Relaxed structures from a DFT study of these cases:
- tetrakis(dimethylamido)hafnium adsorbed on a full inhibitor layer of benzotriazole (bound by benzotriazole + NH2* → C6H4N3* + NH3; 3.4 per nm²) on amorphous Si3N4 with 4.3 NH2 and 4.3 NH per nm²
- the reaction [C6H4N3]* + Hf(NMe2)4 → NMe2* + [C6H4N3]Hf(NMe2)3 (Hf(NMe2)4 = tetrakis(dimethylamido)hafnium) at a full inhibitor layer of benzotriazole (bound by benzotriazole + NH2* → C6H4N3* + NH3; 3.4 per nm²) on amorphous Si3N4 with 4.3 NH2 and 4.3 NH per nm²
- the reaction N-H* + Hf(NMe2)4 → N-Hf(NMe2)3* + HNMe2 (Hf(NMe2)4 = tetrakis(dimethylamido)hafnium) at a full inhibitor layer of benzotriazole (bound by benzotriazole + NH2* → C6H4N3* + NH3; 3.4 per nm²) on amorphous Si3N4 with 4.3 NH2 and 4.3 NH per nm²
- tetrakis(dimethylamido)hafnium adsorbed on a full inhibitor layer of benzotriazole (bound by benzotriazole + NH2* → C6H4N3* + NH3; 3.4 per nm²), less one molecule per cell, on amorphous Si3N4 with 4.3 NH2 and 4.3 NH per nm²
- the reaction N-H* + Hf(NMe2)4 → N-Hf(NMe2)3* + HNMe2 (Hf(NMe2)4 = tetrakis(dimethylamido)hafnium) at a full inhibitor layer of benzotriazole (bound by benzotriazole + NH2* → C6H4N3* + NH3; 3.4 per nm²), less one molecule per cell, on amorphous Si3N4 with 4.3 NH2 and 4.3 NH per nm²
- the reaction [C6H4N3]* + Hf(NMe2)4 → NMe2* + [C6H4N3]Hf(NMe2)3 (Hf(NMe2)4 = tetrakis(dimethylamido)hafnium) at a full inhibitor layer of benzotriazole (bound by benzotriazole + NH2* → C6H4N3* + NH3; 3.4 per nm²), less one molecule per cell, on amorphous Si3N4 with 4.3 NH2 and 4.3 NH per nm²

They can include metastable forms and reference structures, such as a clean host or a free molecule. Learned potentials proposed many of the starting structures, and made any amorphous part.

A slab (C26H58HfN56Si31), relaxed in r2SCAN+rVV10 with the first 39 atoms held:
172
Lattice="10.7284 0 0 0.5929 10.8538 0 0 0 30" pbc="T T F"
H 2.188 4.547 6
H 5.754 2.33 6.18
H 10.494 4.261 6.169
H 3.997 7.335 6.398
H 6.981 8.052 6.418
H 3.483 2.948 6.589
H 6.258 10.457 6.727
H 5.228 4.859 6.786
Si 1.007 4.577 6.898
H 1.956 8.568 7.009
H 10.335 1.802 7.178
N 3.734 6.919 7.282
Si 5.192 1.868 7.478
N 3.711 2.662 7.536
N 8.811 6.255 7.483
H 2.967 10.382 7.474
N 5.474 0.144 7.553
H 8.732 0.884 7.606
H 11.187 8.916 7.608
N 0.959 6.191 7.706
Si 7.428 7.49 7.714
N 8.138 0.096 7.828
Si 4.791 5.75 7.882
Si 2.231 7.385 7.867
N 10.335 8.554 8.019
N 1.193 3.546 8.275
Si 10.277 6.88 8.401
N 3.258 10.443 8.433
Si 10.619 2.415 8.501
N 6.178 6.616 8.522
Si 6.697 0.455 8.707
N 6.376 2.136 8.839
Si 2.889 3.427 8.774
Si 9.291 9.658 8.783
Si 8.696 4.95 8.914
N 7.897 8.588 8.904
N 9.094 3.269 8.985
N 3.942 4.813 9.137
N 2.371 7.853 9.543
Si 2.263 0.799 9.615
N 0.539 1.139 9.565
Si 3.479 9.264 9.639
Si 7.502 3.024 9.845
N 9.809 5.953 9.785
N 7.271 4.736 9.887
N 3.078 2.267 10.002
N 4.976 8.646 10.037
Si 6.635 8.918 10.032
Si 6.415 6.191 10.209
N 7.096 10.53 10.342
N 9.639 10.519 10.321
Si 3.921 5.104 10.822
N 3.425 10.569 10.808
Si 10.527 0.253 10.897
Si 1.95 7.088 11.11
N 7.046 7.578 11.066
N 5.002 6.298 11.229
N 2.291 5.351 11.27
Si 10.035 5.748 11.449
N 7.805 2.447 11.458
Si 8.411 10.349 11.514
Si 3.679 2.453 11.619
N 4.64 3.807 11.603
Si 4.683 7.941 11.641
N 0.964 9.663 11.592
N 10.519 4.112 11.841
N 11.093 7.065 11.755
N 3.023 8.009 12.145
N 4.747 1.266 12.237
N 10.507 1.345 12.281
Si 9.43 2.751 12.315
Si 1.444 4.235 12.304
Si 4.387 10.703 12.256
Si 10.62 8.584 12.441
N 8.93 8.86 12.379
H 5.089 4.069 12.476
N 8.705 6.002 12.483
Si 7.936 7.489 12.475
Si 6.464 1.78 12.57
N 2.225 2.715 12.57
N 5.283 9.266 12.623
N 7.393 0.39 12.907
Si 2.121 9.368 12.855
Si 1.301 1.386 13.184
H 8.567 5.347 13.243
N 2.945 10.831 13.309
H 5.515 9.16 13.606
H 7.874 10.668 13.732
N 6.199 2.851 13.858
N 9.038 3.156 13.93
N 1.439 5.079 13.919
N 0.828 8.858 13.866
H 6.874 3.549 14.132
N 7.044 7.353 14.056
H 5.296 2.928 14.298
N 2.527 5.701 14.349
H 9.711 3.777 14.382
N 6.527 6.166 14.382
H 8.794 2.393 14.548
N 0.34 5.23 14.659
H 0.853 8.344 14.731
N 0.971 1.782 14.907
N 7.034 8.28 15.017
H 7.132 1.168 15.508
C 2.113 6.336 15.465
N 1.771 2.63 15.56
N 0.131 1.062 15.651
H 4.61 1.224 15.695
C 0.738 6.031 15.666
C 6.148 6.318 15.664
H 3.798 7.552 16.097
C 6.473 7.644 16.069
H 7.847 10.361 16.143
H 5.295 4.398 16.245
H 5.231 10.397 16.234
C 2.772 7.268 16.285
C 7.155 0.565 16.423
H 7.849 3.311 16.542
C 4.73 0.583 16.58
C 5.555 5.404 16.553
C 10.733 6.616 16.714
C 1.405 2.478 16.844
C 0.391 1.481 16.904
H 9.683 6.395 16.859
H 8.08 0.84 16.955
H 3.894 0.792 17.252
N 5.987 0.825 17.253
H 9.399 3.685 17.333
H 8.086 4.878 17.316
C 2.039 7.838 17.298
C 8.306 3.804 17.404
C 6.225 8.08 17.385
C 0.676 7.509 17.517
H 6.462 9.089 17.705
C 5.333 5.843 17.833
H 2.591 3.93 17.945
H 2.505 8.579 17.939
C 1.844 3.147 18
C 10.567 1.085 18.135
H 9.826 0.3 18.196
C 5.668 7.161 18.243
H 10.875 8 18.325
N 7.787 3.266 18.64
H 4.89 5.169 18.555
H 8.609 9.631 18.586
Hf 6.624 1.629 18.988
C 1.261 2.771 19.187
C 0.284 1.742 19.255
H 5.461 7.45 19.267
C 8.728 9.768 19.665
H 9.443 3.926 19.787
C 8.344 3.955 19.785
H 8.041 5.015 19.799
H 9.803 9.668 19.897
H 4.524 0.184 20.086
N 7.614 0.191 20.091
H 1.549 3.268 20.105
H 10.596 1.48 20.221
N 5.084 2.212 20.175
H 8.22 8.924 20.161
H 3.173 1.296 20.326
C 4.225 1.116 20.586
H 3.775 3.817 20.616
H 5.501 4.217 20.593
H 7.998 3.507 20.725
C 4.78 3.442 20.862
C 7.838 0.393 21.507
H 4.283 0.935 21.67
H 8.911 0.4 21.76
H 7.414 1.346 21.839
H 4.815 3.316 21.956
H 7.966 10.455 22.115

A slab (C26H58HfN56Si31), relaxed in r2SCAN+rVV10 with the first 39 atoms held:
172
Lattice="10.7284 0 0 0.5929 10.8538 0 0 0 30" pbc="T T F"
H 2.188 4.547 6
H 5.754 2.33 6.18
H 10.494 4.261 6.169
H 3.997 7.335 6.398
H 6.981 8.052 6.417
H 3.483 2.948 6.589
H 6.258 10.457 6.727
H 5.228 4.859 6.786
Si 1.007 4.577 6.898
H 1.956 8.568 7.009
H 10.335 1.802 7.178
N 3.734 6.919 7.282
Si 5.192 1.868 7.478
N 3.711 2.662 7.536
N 8.811 6.255 7.483
H 2.967 10.382 7.474
N 5.474 0.144 7.553
H 8.732 0.884 7.606
H 11.187 8.916 7.608
N 0.959 6.191 7.706
Si 7.428 7.49 7.714
N 8.138 0.096 7.828
Si 4.791 5.75 7.882
Si 2.231 7.385 7.867
N 10.335 8.554 8.019
N 1.193 3.546 8.275
Si 10.277 6.88 8.401
N 3.258 10.443 8.433
Si 10.619 2.415 8.501
N 6.178 6.616 8.522
Si 6.697 0.455 8.707
N 6.376 2.136 8.839
Si 2.889 3.427 8.774
Si 9.291 9.658 8.783
Si 8.696 4.95 8.914
N 7.897 8.588 8.904
N 9.094 3.269 8.985
N 3.942 4.813 9.137
N 2.371 7.853 9.543
Si 2.268 0.802 9.618
N 0.544 1.143 9.559
Si 3.483 9.262 9.639
Si 7.496 3.032 9.847
N 9.806 5.959 9.779
N 7.265 4.746 9.875
N 3.063 2.289 10.035
N 4.976 8.626 9.993
Si 6.622 8.937 10.005
Si 6.397 6.193 10.207
N 7.082 10.536 10.326
N 9.626 10.538 10.311
Si 3.918 5.088 10.818
N 3.439 10.575 10.804
Si 10.523 0.246 10.875
Si 1.991 7.09 11.111
N 6.954 7.617 11.121
N 4.989 6.282 11.216
N 2.298 5.34 11.273
Si 10.065 5.745 11.426
N 7.798 2.511 11.478
N 0.984 9.656 11.546
Si 8.401 10.369 11.535
Si 4.761 7.947 11.64
Si 3.655 2.453 11.666
N 4.629 3.807 11.661
N 10.531 4.11 11.827
N 0.403 7.049 11.752
N 3.071 8.03 12.132
N 4.727 1.277 12.287
N 10.498 1.342 12.262
Si 9.427 2.755 12.269
Si 1.44 4.242 12.315
N 8.966 8.822 12.284
Si 4.367 10.705 12.272
N 8.693 5.96 12.417
Si 7.978 7.475 12.442
Si 10.639 8.58 12.392
H 4.982 4.178 12.535
Si 6.485 1.701 12.589
N 2.2 2.72 12.651
N 5.243 9.278 12.682
Si 2.131 9.367 12.828
N 7.318 0.306 12.909
H 6.21 9.544 12.856
Si 1.262 1.357 13.206
H 8.715 5.419 13.273
N 2.922 10.838 13.296
N 0.819 8.889 13.825
N 9.075 3.12 13.914
N 1.425 5.152 13.896
N 6.335 2.704 14.074
H 7.088 3.398 14.053
N 7.222 7.358 14.087
H 5.45 3.195 14.152
N 2.554 5.718 14.307
H 9.783 3.691 14.371
N 6.221 6.531 14.384
H 7.433 0.329 14.518
H 8.913 2.298 14.487
N 0.332 5.428 14.6
H 0.818 8.437 14.722
H 6.404 9.756 14.84
H 4.152 1.86 14.87
N 0.857 1.54 14.993
N 7.898 7.862 15.116
H 3.12 3.183 15.416
C 2.173 6.444 15.376
H 9.48 9.717 15.423
N 7.287 0.258 15.576
N 0.739 2.735 15.569
C 0.782 6.234 15.581
H 5.165 0.241 15.746
C 6.213 6.525 15.735
C 6.6 10.385 15.703
N 0.887 0.494 15.824
C 3.684 2.302 15.75
H 8.002 4.316 15.753
H 3.895 7.658 15.895
H 2.977 1.559 16.129
C 2.876 7.393 16.136
C 9.085 10.46 16.113
C 7.253 7.376 16.191
H 9.251 0.369 16.276
H 4.617 5.172 16.293
C 5.382 5.85 16.643
C 10.824 6.886 16.618
H 6.57 9.8 16.615
Hf 6.559 2.021 16.702
H 9.497 4.188 16.66
N 4.648 2.643 16.766
C 8.418 4.33 16.765
H 9.765 6.739 16.765
C 0.693 2.465 16.885
C 0.775 1.056 17.043
H 8.87 9.995 17.072
H 8.243 5.329 17.163
C 2.193 8.015 17.152
C 0.824 7.749 17.404
N 7.777 3.345 17.618
C 7.436 7.631 17.563
H 3.441 4.087 17.738
H 2.711 8.754 17.751
H 0.634 4.402 17.875
H 8.223 8.281 17.919
C 4.014 3.17 17.95
C 0.652 3.326 17.997
C 5.562 6.128 17.977
H 4.318 0.466 18.222
H 11.054 8.27 18.214
C 0.758 0.476 18.325
N 6.377 0.865 18.382
H 3.299 2.452 18.374
C 6.567 7.017 18.43
H 1.383 10.258 18.456
H 4.76 3.394 18.716
H 4.918 5.661 18.709
C 5.17 0.224 18.86
H 8.432 0.94 18.853
H 5.869 9.981 18.876
C 7.898 3.674 19.023
C 7.506 0.483 19.207
C 0.668 2.739 19.237
H 7.592 4.713 19.204
H 8.243 10.243 19.222
C 0.706 1.331 19.4
H 8.927 3.569 19.386
H 6.66 7.197 19.495
H 7.258 3.026 19.62
H 4.924 0.537 19.887
H 0.651 3.364 20.122
H 7.36 0.79 20.255
H 0.701 0.923 20.404

A slab (C24H51HfN55Si31), relaxed in r2SCAN+rVV10 with the first 39 atoms held:
162
Lattice="10.7284 0 0 0.5929 10.8538 0 0 0 30" pbc="T T F"
H 2.188 4.547 6
H 5.754 2.33 6.18
H 10.494 4.261 6.169
H 3.997 7.335 6.398
H 6.981 8.052 6.417
H 3.483 2.948 6.589
H 6.258 10.457 6.727
H 5.228 4.859 6.786
Si 1.007 4.577 6.898
H 1.956 8.568 7.009
H 10.335 1.802 7.178
N 3.734 6.919 7.282
Si 5.192 1.868 7.478
N 3.711 2.662 7.536
N 8.811 6.255 7.483
H 2.967 10.382 7.474
N 5.474 0.144 7.553
H 8.732 0.884 7.606
H 11.187 8.916 7.608
N 0.959 6.191 7.706
Si 7.428 7.49 7.714
N 8.138 0.096 7.828
Si 4.791 5.75 7.882
Si 2.231 7.385 7.867
N 10.335 8.554 8.019
N 1.193 3.546 8.275
Si 10.277 6.88 8.401
N 3.258 10.443 8.433
Si 10.619 2.415 8.501
N 6.178 6.616 8.522
Si 6.697 0.455 8.707
N 6.376 2.136 8.839
Si 2.889 3.427 8.774
Si 9.291 9.658 8.783
Si 8.696 4.95 8.914
N 7.897 8.588 8.904
N 9.094 3.269 8.985
N 3.942 4.813 9.137
N 2.371 7.853 9.543
Si 2.254 0.789 9.617
N 0.527 1.134 9.572
Si 3.502 9.252 9.623
Si 7.507 3.033 9.824
N 9.806 5.946 9.776
N 7.27 4.739 9.875
N 3.055 2.271 10.01
N 4.997 8.621 10.011
Si 6.658 8.929 10.055
Si 6.422 6.193 10.204
N 7.094 10.541 10.371
N 9.605 10.515 10.364
Si 3.925 5.1 10.818
N 3.441 10.55 10.788
Si 10.509 0.235 10.9
Si 1.961 7.074 11.096
N 7.07 7.564 11.071
N 5.017 6.282 11.237
N 2.296 5.335 11.27
N 7.817 2.504 11.445
Si 10.031 5.738 11.427
Si 3.659 2.452 11.622
N 4.635 3.803 11.619
Si 4.703 7.932 11.621
N 0.973 9.653 11.581
Si 8.385 10.381 11.648
N 11.101 7.045 11.725
N 10.5 4.084 11.815
N 3.048 7.984 12.121
N 4.741 1.268 12.196
Si 4.413 10.689 12.22
N 10.525 1.33 12.305
Si 9.425 2.712 12.277
Si 1.42 4.229 12.293
Si 10.639 8.56 12.427
N 8.947 8.843 12.423
Si 6.475 1.738 12.481
H 4.971 4.117 12.52
N 8.709 5.973 12.49
Si 7.947 7.474 12.493
N 2.221 2.725 12.609
N 5.302 9.259 12.58
Si 2.159 9.346 12.814
N 7.341 0.411 13.024
Si 1.334 1.351 13.201
N 2.973 10.812 13.265
H 9.01 5.636 13.404
H 5.677 9.189 13.526
N 6.259 2.825 13.848
H 6.606 3.779 13.802
N 0.908 8.779 13.824
N 1.29 5.122 13.868
N 9.009 2.863 13.981
N 6.998 7.24 14.058
H 5.319 2.847 14.227
H 8.578 3.766 14.162
H 9.856 2.905 14.55
N 10.86 5.363 14.487
N 2.379 5.585 14.455
N 6.715 5.989 14.464
H 0.977 8.23 14.663
H 9.999 10.407 14.681
H 5.007 0.242 14.769
N 6.672 8.205 14.918
N 1.112 1.614 14.986
H 9.45 8.82 15.207
H 3.876 1.483 15.349
Hf 7.548 1.311 15.359
N 1.248 2.832 15.525
C 0.496 6.042 15.59
C 1.907 6.19 15.563
C 9.724 9.823 15.57
C 4.655 0.764 15.666
C 6.177 6.158 15.686
N 1.174 0.589 15.838
H 8.266 4.356 15.971
C 6.158 7.548 15.977
H 10.636 9.735 16.176
H 4.142 0.01 16.285
N 8.643 10.441 16.271
N 5.759 1.393 16.352
H 5.743 4.144 16.397
C 2.575 6.93 16.544
H 3.636 7.095 16.479
C 5.739 5.204 16.624
H 9.374 6.508 16.644
C 10.454 6.599 16.627
N 8.528 2.418 16.805
C 1.416 2.586 16.835
C 8.684 3.856 16.847
H 9.743 4.137 16.923
C 1.365 1.178 17.028
C 5.724 8.016 17.234
H 8.098 8.717 17.348
H 5.693 9.074 17.453
C 8.343 9.777 17.501
C 5.36 1.901 17.639
H 4.491 2.576 17.565
C 0.407 7.277 17.61
C 1.814 7.449 17.564
H 8.176 4.292 17.722
H 1.7 4.536 17.765
C 1.657 3.463 17.909
C 5.364 5.678 17.856
H 9.229 0.841 18.013
H 7.51 10.265 18.01
C 8.989 1.896 18.082
H 6.182 2.446 18.105
C 5.37 7.066 18.161
H 9.209 9.792 18.186
C 1.553 0.613 18.301
H 5.053 1.092 18.325
H 2.299 8.016 18.35
H 9.89 2.427 18.413
H 10.581 7.721 18.429
H 2.102 10.394 18.443
H 5.041 4.977 18.616
H 8.239 2.029 18.88
C 1.854 2.888 19.141
H 5.053 7.379 19.149
C 1.801 1.481 19.336
H 2.054 3.521 19.997
H 1.961 1.092 20.334

A slab (C18H34N52Si31), relaxed in r2SCAN+rVV10 with the first 39 atoms held:
135
Lattice="10.7284 0 0 0.5929 10.8538 0 0 0 27.5" pbc="T T F"
H 2.188 4.547 6
H 5.754 2.33 6.18
H 10.494 4.261 6.169
H 3.997 7.335 6.398
H 6.981 8.052 6.417
H 3.483 2.948 6.589
H 6.258 10.457 6.727
H 5.228 4.859 6.786
Si 1.007 4.577 6.898
H 1.956 8.568 7.009
H 10.335 1.802 7.178
N 3.734 6.919 7.282
Si 5.192 1.868 7.478
N 3.711 2.662 7.536
N 8.811 6.255 7.483
H 2.967 10.382 7.474
N 5.474 0.144 7.553
H 8.732 0.884 7.605
H 11.187 8.916 7.608
N 0.959 6.191 7.706
Si 7.428 7.49 7.714
N 8.138 0.096 7.828
Si 4.791 5.75 7.882
Si 2.231 7.385 7.867
N 10.335 8.554 8.019
N 1.193 3.546 8.275
Si 10.277 6.88 8.401
N 3.258 10.443 8.433
Si 10.619 2.415 8.501
N 6.178 6.616 8.522
Si 6.697 0.455 8.707
N 6.376 2.136 8.839
Si 2.889 3.427 8.774
Si 9.291 9.658 8.783
Si 8.696 4.95 8.914
N 7.897 8.588 8.904
N 9.094 3.269 8.985
N 3.942 4.813 9.137
N 2.371 7.853 9.543
Si 2.263 0.797 9.615
N 0.541 1.141 9.567
Si 3.482 9.262 9.636
Si 7.499 3.024 9.846
N 9.805 5.956 9.785
N 7.272 4.737 9.888
N 3.08 2.265 9.999
N 4.977 8.636 10.023
Si 6.635 8.923 10.033
Si 6.42 6.193 10.213
N 7.099 10.533 10.34
N 9.643 10.525 10.316
Si 3.928 5.098 10.824
N 3.426 10.566 10.807
Si 10.527 0.259 10.899
Si 1.955 7.08 11.106
N 7.042 7.588 11.08
N 5.011 6.292 11.241
N 2.296 5.346 11.266
Si 10.031 5.749 11.447
N 7.796 2.445 11.458
Si 8.417 10.358 11.511
Si 3.678 2.447 11.617
N 4.641 3.799 11.602
Si 4.69 7.941 11.635
N 0.965 9.674 11.609
N 10.517 4.114 11.835
N 11.098 7.059 11.751
N 3.028 8.001 12.139
N 4.745 1.263 12.239
N 10.497 1.351 12.281
Si 9.418 2.759 12.311
Si 1.443 4.226 12.289
Si 4.384 10.703 12.257
Si 10.634 8.579 12.44
N 8.951 8.868 12.36
H 5.086 4.037 12.485
N 8.698 6.002 12.48
Si 7.957 7.502 12.475
Si 6.46 1.777 12.581
N 2.219 2.705 12.562
N 5.275 9.27 12.605
N 7.389 0.385 12.908
Si 2.131 9.358 12.856
Si 1.292 1.38 13.182
H 8.583 5.376 13.27
N 2.94 10.83 13.31
H 5.631 9.196 13.555
H 7.876 10.666 13.737
N 6.184 2.854 13.861
N 9.01 3.185 13.914
N 1.462 5.041 13.918
N 0.852 8.813 13.875
N 7.187 7.461 14.134
H 6.894 3.49 14.193
H 5.318 2.854 14.376
H 9.691 3.797 14.362
N 2.588 5.548 14.396
H 8.787 2.415 14.532
N 0.375 5.193 14.675
H 0.921 8.193 14.667
N 7.042 6.289 14.753
N 0.919 1.786 14.898
N 6.958 8.545 14.883
N 10.616 1.282 15.573
N 1.785 2.527 15.594
C 2.219 6.094 15.572
C 0.826 5.866 15.75
C 6.692 6.624 16.006
C 6.631 8.042 16.089
H 4.012 7.024 16.373
C 2.956 6.83 16.513
C 10.803 1.75 16.821
C 1.263 2.533 16.833
C 10.87 6.351 16.877
H 9.809 6.173 17.011
H 6.476 4.733 17.055
C 6.427 5.813 17.123
C 6.279 8.685 17.288
H 6.218 9.764 17.35
C 2.27 7.307 17.605
C 0.883 7.068 17.787
H 9.124 0.993 17.974
C 10.027 1.591 17.983
C 1.695 3.185 18.001
H 2.585 3.804 17.998
C 6.1 6.459 18.29
H 2.798 7.894 18.347
C 6.022 7.875 18.369
H 11.128 7.474 18.667
C 10.47 2.23 19.116
C 0.922 3.02 19.124
H 5.886 5.88 19.179
H 5.75 8.325 19.316
H 9.904 2.138 20.035
H 1.209 3.511 20.046

A slab (C26H58HfN56Si31), relaxed in r2SCAN+rVV10 with the first 39 atoms held:
172
Lattice="10.7284 0 0 0.5929 10.8538 0 0 0 30" pbc="T T F"
H 2.188 4.547 6
H 5.754 2.33 6.18
H 10.494 4.261 6.169
H 3.997 7.335 6.398
H 6.981 8.052 6.418
H 3.483 2.948 6.589
H 6.258 10.457 6.727
H 5.228 4.859 6.786
Si 1.007 4.577 6.898
H 1.956 8.568 7.009
H 10.335 1.802 7.178
N 3.734 6.919 7.282
Si 5.192 1.868 7.478
N 3.711 2.662 7.536
N 8.811 6.255 7.483
H 2.967 10.382 7.474
N 5.474 0.144 7.553
H 8.732 0.884 7.606
H 11.187 8.916 7.608
N 0.959 6.191 7.706
Si 7.428 7.49 7.714
N 8.138 0.096 7.828
Si 4.791 5.75 7.882
Si 2.231 7.385 7.867
N 10.335 8.554 8.019
N 1.193 3.546 8.275
Si 10.277 6.88 8.401
N 3.258 10.443 8.433
Si 10.619 2.415 8.501
N 6.178 6.616 8.522
Si 6.697 0.455 8.707
N 6.376 2.136 8.839
Si 2.889 3.427 8.774
Si 9.291 9.658 8.783
Si 8.696 4.95 8.914
N 7.897 8.588 8.904
N 9.094 3.269 8.985
N 3.942 4.813 9.137
N 2.371 7.853 9.543
Si 2.258 0.794 9.617
N 0.536 1.14 9.567
Si 3.484 9.263 9.635
Si 7.497 3.025 9.84
N 9.811 5.952 9.781
N 7.273 4.738 9.887
N 3.079 2.259 9.993
N 4.979 8.632 10.022
Si 6.636 8.924 10.036
Si 6.423 6.195 10.213
N 7.098 10.534 10.344
N 9.64 10.514 10.322
Si 3.932 5.096 10.823
N 3.424 10.562 10.808
Si 10.517 0.271 10.908
Si 1.96 7.08 11.106
N 7.046 7.589 11.081
N 5.015 6.288 11.246
N 2.305 5.348 11.28
Si 10.04 5.753 11.443
N 7.79 2.445 11.45
Si 8.414 10.355 11.52
Si 3.67 2.439 11.613
N 4.644 3.788 11.587
Si 4.692 7.942 11.635
N 0.957 9.691 11.631
N 11.102 7.064 11.744
N 10.532 4.125 11.845
N 3.03 7.996 12.146
N 4.742 1.26 12.245
N 10.475 1.364 12.276
Si 9.415 2.773 12.303
Si 1.455 4.219 12.297
Si 4.377 10.697 12.265
Si 10.634 8.577 12.44
N 8.944 8.868 12.386
H 5.074 4.034 12.473
N 8.707 6.004 12.468
Si 7.951 7.494 12.485
Si 6.453 1.785 12.559
N 2.226 2.696 12.561
N 5.285 9.266 12.604
N 7.383 0.396 12.914
Si 2.136 9.362 12.86
Si 1.26 1.401 13.241
H 8.596 5.357 13.246
N 2.947 10.825 13.32
H 5.605 9.166 13.567
H 7.866 10.682 13.747
N 6.196 2.878 13.839
N 8.965 3.286 13.87
N 0.863 8.774 13.882
N 1.537 4.975 13.968
H 6.826 3.634 14.066
N 7.166 7.375 14.148
H 5.312 2.919 14.319
H 9.717 3.751 14.372
H 8.493 2.631 14.476
N 2.73 5.134 14.531
H 0.969 8.046 14.576
H 9.714 0.811 14.843
N 0.827 1.841 14.835
N 0.483 5.184 14.754
N 7.266 6.201 14.777
N 6.78 8.402 14.913
H 2.745 2.603 15.203
C 10.442 1.231 15.536
C 1.922 2.129 15.743
H 5.547 0.733 15.767
C 2.442 5.466 15.806
C 1.027 5.501 15.946
C 6.937 6.477 16.047
C 6.615 7.858 16.134
H 0.058 0.418 16.179
H 2.3 1.217 16.232
H 9.939 1.972 16.176
H 2.48 9.769 16.247
H 1.591 2.819 16.529
H 0.811 9.249 16.504
C 5.865 1.168 16.707
H 4.364 5.63 16.811
H 4.212 2.507 16.896
C 3.286 5.664 16.911
C 1.812 9.226 16.933
H 2.153 8.184 16.962
N 8.571 10.678 16.956
H 7.18 4.59 17.104
C 6.928 5.642 17.178
C 0.422 5.762 17.188
C 7.053 0.759 17.33
C 5.131 2.149 17.342
H 10.071 5.805 17.288
C 6.227 8.428 17.358
H 5.96 9.473 17.432
N 9.469 10.678 17.896
C 2.676 5.882 18.124
C 1.264 5.938 18.261
N 1.81 9.805 18.258
C 6.579 6.228 18.371
H 3.904 10.095 18.41
C 6.222 7.601 18.456
C 7.458 1.329 18.562
C 5.543 2.713 18.57
H 2.71 1.476 18.833
N 8.615 0.715 18.892
H 2.131 3.146 18.922
C 3.076 9.596 18.938
H 4.92 3.48 19.016
H 3.291 6.027 19.006
H 3.326 8.529 19.006
C 6.702 2.319 19.201
H 0.847 6.134 19.242
H 6.566 5.629 19.275
Hf 10.623 0.002 19.372
H 5.941 8.005 19.421
C 2.189 2.193 19.467
N 0.876 1.704 19.821
H 10.093 8.386 19.994
H 3.05 10.002 19.958
H 7.015 2.748 20.146
H 10.704 3.607 20.077
H 2.805 2.364 20.363
C 10.868 2.667 20.623
H 9.887 2.271 20.907
C 10.432 8.571 21.023
N 11.061 9.871 21.136
H 11.124 7.755 21.285
H 0.676 2.908 21.552
H 9.548 8.482 21.672
H 0.719 0.263 22.496
C 0.83 10.138 22.462
H 1.571 9.387 22.779
H 10.752 10.129 23.211
